Relaxed surfaces of AlIn4N5 (Cmc21)

Miller indices refer to the conventional cell with roughly a = 17.3 Å, b = 6.0 Å, c = 5.5 Å. A slab's termination, or an adsorbate's site, needn't be the most stable one. Unless it was free, the lattice is the bulk crystal's, which may come from another functional.

A (100) slab (4 Al, 16 In and 20 N atoms), relaxed in r2SCAN+rVV10 with the first 16 atoms held:
40
Lattice="5.5198 0 0 0 5.945 0 0 0 29.9243" pbc="T T F"
N 3.607 0.77 12.452
Al 0 0.941 12.452
Al 2.76 5.004 12.452
N 0.847 5.175 12.452
N 0.582 1.911 13.978
N 3.342 4.034 13.978
In 2.757 1.954 14.07
In 5.517 3.991 14.07
N 3.365 1.041 15.906
In 5.516 1.013 15.854
N 0.605 4.904 15.906
In 2.756 4.932 15.854
N 0.605 1.931 17.683
In 2.756 1.96 17.735
N 3.365 4.014 17.683
In 5.516 3.985 17.735
N 0.572 1.884 7.144
N 3.332 4.061 7.144
In 2.62 2.108 7.333
In 5.38 3.837 7.333
N 3.371 1.034 9.006
In 5.518 1.01 9.011
N 0.611 4.911 9.006
In 2.758 4.935 9.011
In 2.752 1.957 10.846
In 5.512 3.988 10.846
N 0.578 1.906 10.921
N 3.337 4.039 10.921
In 5.517 1.017 19.509
In 2.757 4.928 19.509
N 3.335 1.074 19.613
N 0.575 4.871 19.613
Al 2.771 2.028 21.195
N 0.851 2.199 21.166
N 3.611 3.746 21.166
Al 0.011 3.917 21.195
In 5.426 0.903 22.618
In 2.666 5.042 22.618
N 3.362 1.064 22.69
N 0.602 4.881 22.69

A (100) slab (4 Al, 16 In and 20 N atoms), relaxed in r2SCAN+rVV10:
40
Lattice="5.5198 0 0 0 5.945 0 0 0 29.9327" pbc="T T F"
N 0.593 1.876 7.097
N 3.353 4.069 7.097
In 2.638 2.117 7.358
In 5.398 3.828 7.358
In 0.013 1.008 8.969
In 2.773 4.937 8.969
N 3.361 1.063 9.099
N 0.601 4.882 9.099
Al 2.775 2.036 10.639
N 0.861 2.199 10.624
N 3.621 3.746 10.624
Al 0.015 3.909 10.639
In 0.014 1.018 12.238
N 3.359 1.061 12.154
N 0.599 4.884 12.154
In 2.773 4.927 12.238
In 2.771 1.961 14.029
In 0.011 3.984 14.029
N 0.621 1.93 14.077
N 3.381 4.015 14.077
In 0.011 1.012 15.904
N 3.381 1.042 15.855
N 0.621 4.903 15.855
In 2.771 4.933 15.904
In 2.773 1.954 17.695
In 0.014 3.991 17.695
N 0.599 1.912 17.779
N 3.359 4.033 17.779
N 3.621 0.774 19.309
Al 0.015 0.937 19.293
Al 2.775 5.008 19.293
N 0.861 5.171 19.309
N 0.601 1.91 20.834
N 3.361 4.035 20.834
In 2.773 1.965 20.964
In 0.013 3.98 20.964
In 5.398 0.855 22.575
In 2.638 5.09 22.575
N 3.353 1.096 22.836
N 0.593 4.849 22.836

A (110) slab (4 Al, 16 In and 20 N atoms), relaxed in r2SCAN+rVV10 with the first 16 atoms held:
40
Lattice="5.5198 0 0 0 9.179 0 0 0 24.8537" pbc="T T F"
N 3.365 5.286 10.598
In 5.516 5.326 10.554
N 0.582 7.392 10.797
In 2.757 7.319 10.867
In 5.517 1.86 11.747
N 3.342 1.787 11.817
N 0.605 3.893 12.015
In 2.756 3.853 12.059
In 5.517 7.979 12.795
N 3.342 8.079 12.805
Al 2.76 0.658 13.228
N 0.847 0.713 13.391
In 5.516 4.509 13.976
N 3.365 4.568 13.986
N 0.605 6.536 14.253
In 2.756 6.595 14.263
N 3.376 6.177 7.186
In 5.422 6.243 7.37
Al 2.685 7.686 7.891
N 0.918 7.973 7.858
N 3.364 2.616 8.264
In 5.414 2.637 8.47
In 2.792 4.616 8.53
N 0.637 4.61 8.561
N 3.642 8.509 9.249
Al 0.031 8.56 9.383
N 0.61 1.133 9.794
In 2.773 1.259 9.756
N 3.614 1.197 14.855
Al 0.009 1.227 15.043
N 0.592 2.998 15.412
In 2.752 3.108 15.448
In 0.017 7.25 16.294
N 3.386 7.193 16.292
In 2.625 9.157 16.311
N 0.574 0.107 16.413
In 5.399 3.909 17.216
N 3.347 3.678 17.423
In 2.64 5.636 17.546
N 0.592 5.793 17.749

A (010) slab (8 Al, 32 In and 40 N atoms), relaxed in r2SCAN+rVV10:
80
Lattice="5.5198 0 0 0 17.3688 0 0 0 24.6909" pbc="T T F"
N 3.643 0 7.348
N 3.342 3.457 7.332
N 3.342 13.912 7.332
N 3.352 7.157 7.514
N 3.352 10.212 7.514
In 5.375 3.388 7.557
In 5.375 13.981 7.557
In 5.387 7.053 7.674
In 5.387 10.316 7.674
Al 5.356 0 7.758
In 2.784 5.268 8.225
In 2.784 12.101 8.225
N 0.629 1.556 8.325
In 2.781 1.658 8.271
N 0.645 5.197 8.294
N 0.645 12.172 8.294
In 2.781 15.711 8.271
N 0.629 15.813 8.325
Al 2.801 8.684 8.408
N 0.877 8.684 8.634
N 3.629 8.684 10.184
N 3.352 1.539 10.436
N 3.377 5.221 10.362
In 0.002 5.27 10.399
Al 0.009 8.684 10.385
In 0.002 12.099 10.399
N 3.377 12.148 10.362
N 3.352 15.83 10.436
In 5.515 1.637 10.46
In 5.515 15.732 10.46
In 2.782 3.417 11.302
N 0.631 3.47 11.318
In 2.786 7.041 11.301
N 0.607 7.138 11.287
N 0.607 10.23 11.287
In 2.786 10.328 11.301
N 0.631 13.899 11.318
In 2.782 13.952 11.302
Al 2.782 0 11.378
N 0.865 0 11.579
N 3.625 0 13.112
Al 0.022 0 13.313
In 0.022 3.417 13.389
N 3.391 3.47 13.373
In 0.027 7.041 13.39
N 3.367 7.138 13.404
N 3.367 10.23 13.404
In 0.027 10.328 13.39
N 3.391 13.899 13.373
In 0.022 13.952 13.389
In 2.755 1.637 14.23
In 2.755 15.732 14.23
N 0.593 1.539 14.255
N 0.617 5.221 14.329
In 2.762 5.27 14.292
Al 2.769 8.684 14.306
N 0.617 12.148 14.329
In 2.762 12.099 14.292
N 0.593 15.83 14.255
N 0.869 8.684 14.506
N 3.637 8.684 16.057
Al 0.042 8.684 16.282
N 3.389 1.556 16.366
In 0.022 1.658 16.419
N 3.405 5.197 16.397
N 3.405 12.172 16.397
In 0.022 15.711 16.419
N 3.389 15.813 16.366
In 0.025 5.268 16.466
In 0.025 12.101 16.466
Al 2.597 0 16.933
In 2.627 7.053 17.017
In 2.627 10.316 17.017
In 2.616 3.388 17.134
In 2.616 13.981 17.134
N 0.592 7.157 17.177
N 0.592 10.212 17.177
N 0.883 0 17.343
N 0.582 3.457 17.359
N 0.582 13.912 17.359

A (510) slab (8 Al, 32 In and 40 N atoms), relaxed in r2SCAN+rVV10:
80
Lattice="5.5198 0 0 0 17.2138 0 0 0 24.7732" pbc="T T F"
N 0.581 0.148 7.199
N 0.571 13.779 7.242
N 0.576 10.303 7.294
In 2.613 0.165 7.472
In 2.603 13.809 7.477
N 0.598 6.798 7.616
In 2.598 10.299 7.632
N 0.916 3.752 7.696
In 2.636 6.834 7.723
Al 2.667 3.605 7.854
In 0.039 1.925 8.195
N 3.406 1.973 8.246
In 0.017 15.58 8.178
In 0.024 12.059 8.332
N 3.398 15.591 8.293
N 3.655 5.074 8.361
Al 0.055 5.217 8.396
In 0.021 8.631 8.449
N 3.403 12.093 8.403
N 3.383 8.606 8.648
N 0.61 1.734 10.33
N 0.586 5.296 10.268
N 0.612 15.449 10.292
In 2.749 1.772 10.37
In 2.749 5.285 10.424
In 2.755 15.453 10.394
Al 2.765 8.706 10.483
N 0.868 8.863 10.526
N 0.592 11.916 10.495
In 2.76 11.991 10.497
In 0.015 3.523 11.313
In 0.016 7.058 11.34
N 3.361 7.124 11.319
N 3.625 10.183 11.31
N 3.386 0.021 11.369
N 3.384 3.519 11.403
Al 0.023 10.334 11.365
In 0.019 13.757 11.445
In 0.017 17.194 11.362
N 3.359 13.752 11.577
N 0.599 10.41 13.197
In 2.779 10.404 13.328
N 0.624 3.429 13.37
N 0.626 6.927 13.405
In 2.777 6.968 13.411
Al 2.783 13.828 13.408
In 2.776 17.103 13.433
In 2.775 3.424 13.46
N 0.865 13.978 13.463
N 0.601 17.038 13.454
N 3.628 15.299 14.248
In 5.509 1.663 14.35
In 0 12.17 14.277
N 3.352 12.246 14.279
Al 0.005 15.456 14.29
N 3.37 5.214 14.443
In 5.509 5.176 14.403
In 5.515 8.708 14.379
N 3.346 1.651 14.505
N 3.372 8.712 14.481
N 0.623 15.555 16.125
In 2.781 15.531 16.324
Al 2.815 1.731 16.377
N 0.895 1.874 16.412
N 0.643 12.068 16.37
In 2.784 12.102 16.441
N 0.646 4.975 16.527
N 0.638 8.57 16.481
In 2.799 5.023 16.578
In 2.777 8.581 16.595
Al 5.427 3.343 16.919
In 5.396 0.114 17.05
N 3.675 3.196 17.077
In 5.358 13.862 17.141
N 3.358 0.15 17.157
In 5.373 6.783 17.301
In 5.362 10.353 17.296
N 3.331 10.383 17.531
N 3.336 13.858 17.479
N 3.341 6.799 17.574

A (310) slab (6 Al, 24 In and 30 N atoms), relaxed in r2SCAN+rVV10 with the first 24 atoms held:
60
Lattice="5.5198 0 0 0 12.4475 0 0 0 26.4933" pbc="T T F"
N 3.365 8.654 11.028
In 5.516 8.67 10.971
Al 2.76 1.455 11.318
N 0.847 1.578 11.438
N 3.342 12.143 11.734
In 5.517 12.049 11.771
N 0.582 4.563 12.215
In 2.757 4.658 12.179
N 3.607 2.681 12.511
Al 0 2.804 12.631
N 0.605 8.053 12.921
In 2.756 8.037 12.978
In 5.517 6.118 13.6
N 3.342 6.084 13.696
N 0.605 11.421 13.723
In 2.756 11.478 13.705
N 0.582 2.434 14.401
N 3.365 9.544 14.374
In 5.516 9.488 14.392
In 2.757 2.4 14.496
In 5.516 0.482 15.119
N 3.365 0.466 15.176
Al 2.76 5.714 15.465
N 0.847 5.837 15.585
N 0.92 9.776 7.408
Al 2.68 9.539 7.54
N 3.382 7.879 7.601
In 5.432 8.01 7.749
N 0.597 0.314 8.1
In 2.638 0.32 8.198
N 3.643 10.903 8.364
Al 0.044 11.042 8.456
N 0.567 3.813 8.68
In 2.6 3.733 8.991
In 0.02 1.885 9.366
N 3.373 1.824 9.525
In 2.757 7.189 9.52
N 0.614 7.147 9.574
In 0.009 5.192 10.181
N 3.383 5.269 10.2
N 0.569 10.618 10.282
In 2.736 10.575 10.415
In 5.507 3.874 15.919
N 3.328 3.956 15.918
N 0.609 8.826 16.338
In 2.762 8.943 16.34
N 3.617 6.961 16.638
Al 0.005 7.088 16.781
N 0.625 12.314 17.141
In 2.775 12.311 17.22
In 5.376 10.37 17.573
N 3.328 10.345 17.811
N 0.616 3.329 17.952
In 2.767 3.315 17.998
In 5.365 1.417 18.36
In 2.631 6.525 18.52
N 0.586 6.807 18.535
N 3.327 1.377 18.583
In 5.356 4.962 19.117
N 3.327 4.803 19.455

A (530) slab (12 Al, 48 In and 60 N atoms), relaxed in r2SCAN+rVV10:
120
Lattice="5.5198 0 0 0 29.9944 0 0 0 23.3309" pbc="T T F"
N 0.606 24.915 7.096
N 0.582 12.874 7.172
N 3.389 22.817 7.23
N 3.362 5.072 7.283
N 0.604 7.227 7.32
N 3.377 17.197 7.302
In 2.656 24.757 7.317
N 3.658 29.001 7.287
N 0.624 0.869 7.439
In 5.413 5.27 7.481
In 2.619 12.638 7.459
In 5.423 17.299 7.492
In 5.439 22.977 7.46
In 2.675 0.799 7.552
In 2.657 7.025 7.553
N 3.364 10.701 7.583
In 5.413 10.962 7.659
N 0.928 19.078 7.7
Al 5.392 29.242 7.652
Al 2.693 18.803 7.769
In 0.006 26.016 8.825
In 2.764 15.968 8.936
N 3.378 25.967 8.928
In 2.775 28.015 8.946
N 0.61 28.089 8.901
N 0.628 4.024 9.036
In 2.775 3.99 9.027
In 0.005 13.906 8.965
N 3.372 13.928 8.996
N 0.614 15.946 8.997
N 3.653 19.846 8.961
In 2.777 21.821 9.003
In 0.013 1.989 9.139
Al 0.041 19.956 9.074
N 0.613 21.751 9.077
In 0.014 8.093 9.186
N 3.374 8.174 9.209
Al 2.785 9.965 9.203
N 3.363 1.93 9.252
N 0.876 10.072 9.373
N 0.614 24.931 10.607
N 3.624 10.858 10.685
N 0.595 19.117 10.714
In 2.766 24.874 10.69
N 3.353 29.198 10.724
Al 2.777 1.024 10.843
Al 0.017 10.96 10.842
N 0.589 12.775 10.777
In 2.771 12.859 10.788
In 0.011 17.025 10.787
N 3.37 16.968 10.792
In 2.774 19.033 10.824
In 0.011 22.885 10.826
In 0.015 29.106 10.778
In 0.012 4.925 10.904
N 3.382 4.975 10.864
N 0.622 6.969 10.923
In 2.771 7.012 10.936
N 3.356 22.796 10.881
N 0.861 1.111 10.984
N 3.621 1.835 12.347
N 0.596 10.144 12.45
In 0.011 25.928 12.395
N 3.382 25.972 12.408
In 2.772 28.015 12.427
Al 0.017 1.922 12.488
In 2.771 10.055 12.505
In 0.015 13.907 12.506
In 2.771 15.916 12.544
N 0.611 15.973 12.539
In 0.011 20.081 12.543
Al 2.776 21.98 12.489
N 0.622 27.965 12.467
N 0.594 3.742 12.607
In 2.775 3.834 12.552
In 0.006 8.067 12.641
N 3.355 13.823 12.617
N 3.349 20.165 12.554
N 0.864 22.083 12.646
N 3.374 8.009 12.724
N 3.636 22.868 13.958
N 0.603 1.016 14.078
Al 0.025 22.975 14.128
N 0.614 24.766 14.122
In 2.774 24.848 14.145
In 2.773 0.957 14.191
In 0.017 11.119 14.327
N 3.373 11.189 14.254
Al 2.801 12.985 14.257
N 3.374 16.994 14.334
N 0.612 19.012 14.335
N 3.388 28.917 14.294
In 0.015 28.95 14.303
In 0.015 4.925 14.385
N 3.37 4.851 14.43
N 0.618 6.973 14.403
N 0.893 13.094 14.37
In 0.004 16.972 14.395
In 2.765 19.034 14.366
In 2.766 6.924 14.506
N 3.688 13.862 15.631
Al 5.453 14.137 15.561
Al 2.632 3.698 15.679
In 2.653 21.978 15.672
N 0.604 22.239 15.748
In 5.435 2.147 15.779
In 2.663 15.641 15.839
In 5.417 25.915 15.778
N 3.384 2.077 15.892
In 2.679 9.963 15.871
In 5.379 20.302 15.872
In 2.653 27.67 15.85
N 0.898 3.939 16.044
In 5.416 8.184 16.014
N 0.617 15.743 16.029
N 3.364 25.714 16.011
N 0.602 27.869 16.047
N 0.63 10.123 16.101
N 3.366 8.025 16.235
N 3.342 20.066 16.159
